Relaxed structures: amorphous In60Sn21Zn19 oxide

A learned potential made each cell by melting and quenching, and DFT then relaxed it at 0 K.

A cell of the glass, with its volume free (In24O60Sn8Zn8), relaxed in r2SCAN+rVV10:
100
Lattice="10.9175 0 0 0 10.9175 0 0 0 10.9175" pbc="T T T"
O 0.246 4.31 0.09
O 3.028 5.185 0.203
O 4.949 10.138 0.246
O 10.56 1.526 0.481
Zn 6.736 2.635 0.468
O 10.161 9.58 0.548
In 5.913 6.252 0.6
O 10.243 6.84 0.644
In 9.275 4.983 0.89
O 1.917 7.474 0.922
Zn 3.597 0.607 1.06
O 3.033 2.482 1.158
Sn 9.147 0.255 1.273
In 0.949 3.01 1.526
O 7.123 7.962 1.487
O 4.186 8.239 1.938
Sn 5.863 9.467 1.861
In 0.279 8.201 2.059
O 5.899 2.753 2.222
In 3.075 6.254 2.236
O 7.317 10.838 2.196
O 5.057 5.423 2.257
Zn 4.203 3.624 2.65
O 10.077 3.851 2.582
O 8.095 5.679 2.691
O 4.389 10.878 2.776
O 9.978 0.502 3.043
O 2.39 4.357 3.023
O 1.754 9.467 3.089
O 9.527 8.791 3.226
In 6.111 1.1 3.521
O 1.138 2.107 3.537
O 0.61 6.641 3.485
Zn 1.003 0.202 3.608
In 7.576 7.675 3.57
In 6.745 4.386 3.839
Sn 3.65 9.068 3.772
In 9.714 2.328 3.93
O 5.912 9.041 3.916
In 9.846 5.54 3.999
O 7.633 2.386 4.264
O 3.337 7.047 4.272
O 4.804 4.028 4.694
Sn 1.926 3.518 4.809
O 6.25 6.376 4.799
Sn 10.129 9.067 5.144
Zn 1.57 6.597 5.188
O 9.028 7.297 5.21
O 0.134 4.35 5.291
O 8.355 4.675 5.335
O 0.491 10.612 5.448
O 5.826 0.794 5.503
O 3.57 9.749 5.621
Sn 4.487 5.816 5.709
O 9.69 1.924 5.963
O 2.596 5.03 6.024
O 8.667 10.087 5.987
O 0.655 7.957 6.286
In 7.594 1.541 6.353
O 1.889 2.28 6.359
In 7.582 6.437 6.477
In 5.545 9.9 6.469
In 9.665 3.961 6.896
Sn 0.325 1.058 6.973
O 3.963 7.309 6.981
O 6.739 8.287 7.233
In 2.523 8.857 7.26
O 5.934 5.491 7.507
O 6.923 0.213 7.813
Zn 1.716 3.927 7.817
Zn 10.66 6.92 7.836
O 8.035 2.931 7.947
O 8.992 5.71 7.896
In 8.421 9.605 7.993
O 1.635 10.783 7.964
O 0.019 2.79 8.184
O 4.367 10.067 8.321
O 1.009 5.614 8.376
Zn 5.355 7.322 8.356
O 9.987 0.275 8.534
In 3.243 0.804 8.942
O 2.902 2.876 8.905
O 9.939 8.387 8.864
In 7.277 4.627 8.997
O 1.852 8.277 9.219
In 9.508 2.14 9.633
In 6.209 0.028 9.727
In 0.468 9.902 9.67
O 7.488 9.327 9.862
O 4.888 1.666 10.22
O 4.85 7.368 10.153
In 1.216 6.071 10.371
Sn 3.876 3.502 10.496
O 5.714 4.262 10.462
O 7.718 6.134 10.464
O 8.325 3.58 10.632
In 8.722 7.971 10.692
In 3.352 8.69 10.711
O 2.332 10.663 10.672
O 7.872 1.046 10.758

A cell of the glass, with its volume free (In24O61Sn9Zn7), relaxed in r2SCAN+rVV10:
101
Lattice="10.9883 0 0 0 10.9883 0 0 0 10.9883" pbc="T T T"
O 2.246 4.887 0.093
In 7.067 1.144 0.251
In 3.828 0.417 0.365
In 6.579 6.11 0.39
O 9.08 1.406 0.544
In 4.03 3.826 0.826
O 10.65 6.533 0.798
O 2.006 10.403 0.824
O 5.756 10.455 0.759
O 5.138 7.572 0.996
O 7.915 7.967 1.053
O 8.148 4.627 1.173
In 1.683 6.639 1.262
O 0.182 3.372 1.462
In 10.068 8.393 1.538
O 5.864 2.294 1.718
Zn 9.963 5.031 1.749
O 5.517 5.057 2.032
Sn 6.364 8.994 1.971
In 10.031 1.57 2.326
O 3.676 0.254 2.526
O 1.24 8.25 2.6
O 10.406 10.404 2.629
O 3.306 3.197 2.667
Sn 7.04 3.798 2.676
In 1.707 10.341 2.811
O 2.568 5.823 2.995
O 7.675 10.094 3.023
Sn 1.446 3.821 3.156
O 8.446 2.476 3.309
O 0.771 1.877 3.435
O 10.971 5.204 3.401
In 4.594 6.292 3.424
Sn 4.569 1.722 3.461
O 9.77 7.803 3.598
O 5.448 8.193 3.631
O 7.414 5.303 4.05
In 0.924 6.953 4.238
Sn 9.312 9.695 4.234
O 5.958 3.03 4.275
O 5.665 0.389 4.72
O 1.379 10.544 4.769
In 7.457 1.469 4.904
In 8.663 6.667 4.976
O 3.418 1.897 5.107
O 1.674 3.866 5.161
O 4.56 5.233 5.247
O 9.1 0.33 5.37
In 1.288 1.584 5.41
O 7.964 8.7 5.459
In 5.883 9.239 5.468
O 2.294 7.505 5.739
In 6.556 4.491 5.876
O 10.658 6.348 5.896
Zn 3.502 3.706 6.061
O 10.491 9.14 6.151
In 2.006 9.509 6.421
O 7.644 2.783 6.507
O 5.853 7.405 6.548
O 4.085 9.699 6.483
In 4.362 0.735 6.618
In 0.59 4.632 6.842
O 8.168 5.747 6.761
In 3.923 6.58 6.773
O 10.977 2.62 6.868
O 2.148 0.606 7.143
In 8.623 10.096 7.168
O 6.553 10.605 7.177
O 4.723 2.624 7.324
O 2.594 4.833 7.504
Sn 10.614 7.661 7.529
O 5.85 4.987 7.817
In 9.1 2.542 7.938
Zn 0.586 1.027 8.086
Sn 6.995 6.731 8.091
O 9.672 0.545 8.211
O 8.792 8.188 8.237
O 1.092 8.919 8.263
O 0.265 6.05 8.484
O 3.873 6.987 8.75
Sn 5.752 3.243 8.911
In 5.813 10.234 9.109
In 2.203 5.974 9.293
O 10.412 3.492 9.448
O 6.3 8.15 9.416
O 7.659 2.909 9.462
O 3.718 9.975 9.727
O 5.455 1.354 9.826
O 7.895 6 9.771
O 0.741 0.69 9.947
O 7.781 10.503 9.911
Sn 1.426 9.621 10.121
Zn 9.718 0.144 10.198
Zn 8.862 4.366 10.224
Zn 8.235 8.587 10.156
Zn 4.261 8.088 10.275
O 5.346 4.491 10.416
In 1.016 2.793 10.624
O 2.189 7.776 10.624
O 10.408 9.289 10.644
O 3.002 2.267 10.859

A cell of the glass, with its volume free (In24O60Sn8Zn8), relaxed in r2SCAN+rVV10:
100
Lattice="10.9353 0 0 0 10.9353 0 0 0 10.9353" pbc="T T T"
In 4.241 3.029 0.124
O 8.713 5.107 0.18
Zn 8.396 1.528 0.265
O 2.966 7.304 0.591
Sn 1.982 5.238 0.704
O 5.801 6.416 0.657
O 8.013 10.536 0.716
Sn 6.89 4.65 0.919
O 1.621 0.531 0.956
In 0.637 2.592 0.998
O 4.968 1.111 1.174
O 8.789 7.888 1.236
In 1.154 8.169 1.307
O 2.559 3.317 1.478
O 7.545 2.66 1.553
In 3.506 10.472 1.578
In 9.597 6.097 1.827
O 5.196 3.953 1.881
O 0.294 4.669 1.937
In 4.527 6.964 2.284
Zn 8.551 9.449 2.311
O 4.857 9.056 2.473
Zn 0.763 0.127 2.683
O 8.002 5.077 2.75
O 2.839 5.716 2.658
O 2.032 9.375 2.715
O 10.665 1.983 2.824
O 0.159 7.205 2.844
In 5.698 2.134 2.917
In 8.737 2.9 3.277
Zn 3.24 3.874 3.302
O 10.294 9.928 3.365
Zn 1.004 5.536 3.667
O 2.014 1.072 3.977
O 5.767 6.881 4.007
O 8.178 1.008 4.117
O 7.864 9.121 4.094
O 5.431 0.414 4.304
In 5.836 9.058 4.306
O 6.877 3.25 4.359
In 0.796 8.557 4.384
O 4.201 2.752 4.516
Sn 0.631 2.327 4.669
In 6.982 5.342 4.653
O 10.016 3.579 4.819
O 1.721 4.043 4.835
Sn 9.123 10.425 5.003
In 3.577 0.639 5.297
O 0.957 6.692 5.302
O 2.207 9.588 5.595
O 10.624 0.777 5.67
In 6.805 1.5 5.692
O 8.779 5.715 5.691
O 3.758 6.524 5.98
O 10.266 9.003 6.025
O 4.944 9.576 6.197
Zn 4.511 3.598 6.26
Sn 2.007 5.598 6.574
Sn 9.619 4.126 6.702
O 7.124 7.825 6.675
O 7.862 10.725 6.715
O 8.241 2.595 6.838
O 6.114 4.75 6.762
In 9.164 7.388 6.796
Zn 5.546 6.538 6.927
In 3.318 8.353 6.944
In 0.913 10.586 6.97
O 2.57 1.041 7.129
O 5.538 2.215 7.212
O 2.985 4.075 7.356
O 0.139 5.295 7.526
O 10.843 2.626 7.583
Sn 6.432 9.435 7.656
In 9.275 1.24 8.163
O 2.293 6.864 8.196
Sn 6.87 3.352 8.314
O 8.535 4.619 8.381
O 4.968 7.822 8.35
O 2.154 9.529 8.426
In 1.738 2.967 8.531
O 10.531 10.628 8.594
O 5.553 10.925 8.658
O 9.803 7.444 8.803
In 3.537 0.128 8.942
In 0.9 7.954 9.176
O 7.678 1.745 9.375
O 7.247 9.093 9.446
In 10.137 5.232 9.596
O 3.006 1.919 9.784
In 4.379 6.783 10.021
O 6.029 3.878 10.086
O 0.839 3.974 10.214
O 3.462 4.925 10.314
Zn 0.407 0.114 10.387
In 8.991 8.771 10.36
O 4.134 9.829 10.642
O 10.224 1.653 10.654
In 6.134 10.505 10.697
O 0.519 6.532 10.842
O 0.133 9.177 10.759

A cell of the glass, with its volume free (In24O61Sn9Zn7), relaxed in r2SCAN+rVV10:
101
Lattice="11.0571 0 0 0 11.0571 0 0 0 11.0571" pbc="T T T"
Sn 4.401 3.486 0.129
Zn 0.893 0.947 0.37
O 6.528 3.52 0.618
In 10.035 7.023 0.593
O 2.673 7.4 0.727
O 6.101 10.837 0.704
Sn 0.234 4.209 0.924
O 8.699 8.769 0.921
O 3.212 2.041 1.114
O 10.235 0.107 1.293
In 3.93 0.089 1.435
In 6.911 7.227 1.488
O 1.721 10.565 1.546
O 9.794 5.258 1.754
O 7.841 1.434 1.903
O 4.132 4.382 1.898
O 0.415 8.059 1.94
In 7.721 10.36 1.978
O 1.562 5.079 2.159
O 0.39 2.775 2.366
Zn 7.056 3.544 2.452
Sn 2.086 6.952 2.588
Sn 0.025 9.91 2.636
In 9.666 1.79 2.817
In 2.5 3.176 2.791
O 6.732 5.626 2.751
O 4.096 6.986 2.912
O 6.862 8.668 3.085
O 4.203 10.145 3.25
O 9.191 10.204 3.533
Sn 4.89 5.214 3.626
O 8.568 3.442 3.699
In 9.519 5.318 3.844
O 2.8 1.557 4.076
O 5.756 3.386 4.082
O 9.959 7.314 4.118
In 5.052 8.413 4.177
O 0.938 9.751 4.387
O 3.189 4.344 4.537
O 10.567 1.235 4.585
O 1.753 7.003 4.579
In 8.431 8.523 4.617
In 2.789 10.605 4.742
O 5.288 6.516 5.146
O 10.928 4.705 5.28
In 7.174 3.583 5.53
O 8.137 5.665 5.575
Zn 9.679 0.014 5.745
Zn 1.788 5.328 5.677
In 0.285 8.097 5.691
In 3.376 2.528 5.771
O 3.901 9.051 5.782
In 11.02 2.73 5.881
O 6.871 8.513 5.994
O 9.631 9.245 6.247
O 8.881 3.116 6.513
O 2.721 0.47 6.636
Sn 6.605 6.531 6.677
O 1.735 3.409 6.811
O 8.072 0.659 6.858
O 6.009 4.642 6.993
In 9.575 5.182 7.168
O 2.844 6.05 7.286
O 11.054 6.617 7.254
O 1.564 9.017 7.338
O 10.779 1.004 7.362
O 4.549 2.603 7.396
Sn 3.531 7.992 7.403
In 7.231 9.97 7.484
O 5.349 7.352 8.045
Sn 1.285 10.947 7.98
In 4.255 4.616 8.122
Sn 9.03 1.936 8.218
O 7.921 6.106 8.285
O 10.392 3.576 8.354
O 5.386 10.308 8.407
In 4.214 0.934 8.603
In 1.287 3.159 8.944
In 1.025 6.784 8.996
O 2.229 1.295 9.078
O 8.088 9.144 9.124
O 7.611 2.928 9.196
O 2.867 7.796 9.319
Zn 7.26 7.536 9.573
O 8.771 0.72 9.84
O 2.94 4.095 9.775
O 0.551 10.612 9.856
In 7.255 4.744 9.968
O 5.164 5.177 10.045
O 5.125 1.917 10.165
O 11.007 8.189 10.207
Zn 5.42 9.673 10.272
In 9.632 9.913 10.299
O 0.205 5.535 10.468
Zn 4.132 6.834 10.637
O 3.596 10.3 10.598
O 0.351 2.649 10.764
In 7.097 1.579 10.886
O 5.77 7.879 10.927
In 1.875 9.129 10.909
O 8.078 6.339 10.995

A cell of the glass, with its volume free (In24O60Sn8Zn8), relaxed in r2SCAN+rVV10:
100
Lattice="10.8633 0 0 0 10.8633 0 0 0 10.8633" pbc="T T T"
Zn 7.706 2.123 0.331
In 2.033 2.468 0.528
In 6.518 7.022 0.546
O 0.102 5.543 0.644
In 3.243 8.503 0.636
Zn 4.822 0.266 0.95
O 3.152 4.346 0.893
Sn 10.842 10.178 0.857
O 8.718 3.242 1.517
O 5.825 3.846 1.548
O 2.304 6.777 1.531
O 6.449 1.126 1.573
O 8.336 6.211 1.609
O 10.278 8.343 1.557
O 9.548 0.436 1.831
O 3.558 1.614 1.773
O 0.557 3.04 1.846
O 6.971 8.699 1.956
O 1.598 9.826 2.038
O 5.147 6.526 2.084
O 4.237 9.61 2.19
In 7.648 10.582 2.37
In 10.861 4.98 2.597
In 7.566 4.63 2.679
In 3.499 5.524 2.847
In 1.219 7.966 2.984
In 10.025 2.11 3.056
In 5.285 2.537 3.059
In 8.711 7.746 3.101
In 2.923 0.191 3.266
In 5.392 8.188 3.325
O 1.656 4.893 3.84
O 9.46 4.168 3.858
O 10.578 6.838 3.852
O 3.098 7.49 3.894
O 4.863 0.812 4.047
O 8.426 9.665 4
O 4.109 3.946 4.137
O 7.093 6.853 4.108
O 1.484 1.552 4.269
O 6.747 3.686 4.38
O 9.048 1.585 4.806
Zn 2.406 3.218 4.825
O 5.354 9.023 5.295
O 2.927 10.174 5.341
In 0.815 5.783 5.547
Zn 5.421 4.635 5.554
O 10.852 10.25 5.6
In 8.545 3.575 5.664
Sn 8.867 10.589 5.74
Sn 4.877 0.124 5.891
In 3.447 8.046 5.877
Sn 1.449 0.59 6.14
O 4.852 6.426 6.142
In 6.869 7.458 6.087
O 6.85 0.437 6.242
O 3.259 1.713 6.43
O 1.487 7.48 6.409
O 2.044 4.267 6.554
O 10.238 4.735 6.606
O 8.476 8.72 6.555
O 7.68 5.591 6.843
O 0.501 1.908 7.48
O 8.056 2.82 7.482
O 5.311 4.137 7.485
Zn 9.36 6.081 7.721
O 9.048 0.137 7.782
In 3.434 3.36 7.787
O 4.701 0.109 7.897
Zn 0.511 3.802 7.863
O 3.589 8.303 8
O 6.311 7.922 8.089
O 1.499 10.507 8.091
In 7.105 1.167 8.237
In 1.254 8.397 8.245
In 4.792 6.394 8.321
In 7.267 4.356 8.595
O 10.209 7.515 8.627
In 8.442 9.024 8.647
Zn 3.018 0.533 9.021
Sn 10.577 0.784 8.962
Sn 5.17 9.324 9.009
O 3.402 5.139 9.245
O 9.032 5.084 9.528
O 6.862 10.366 9.478
O 3.531 2.388 9.722
O 6.387 2.648 9.804
O 1.009 3.892 9.763
O 10.169 9.853 9.889
O 9.311 1.957 9.969
O 5.992 5.397 9.983
O 1.763 7.608 10.099
O 7.982 7.924 10.305
O 4.858 7.816 10.366
O 3.863 10.269 10.369
O 1.073 0.755 10.627
Sn 4.87 3.825 10.633
Sn 1.932 5.623 10.596
Zn 9.944 3.717 10.68
In 9.652 6.894 10.697
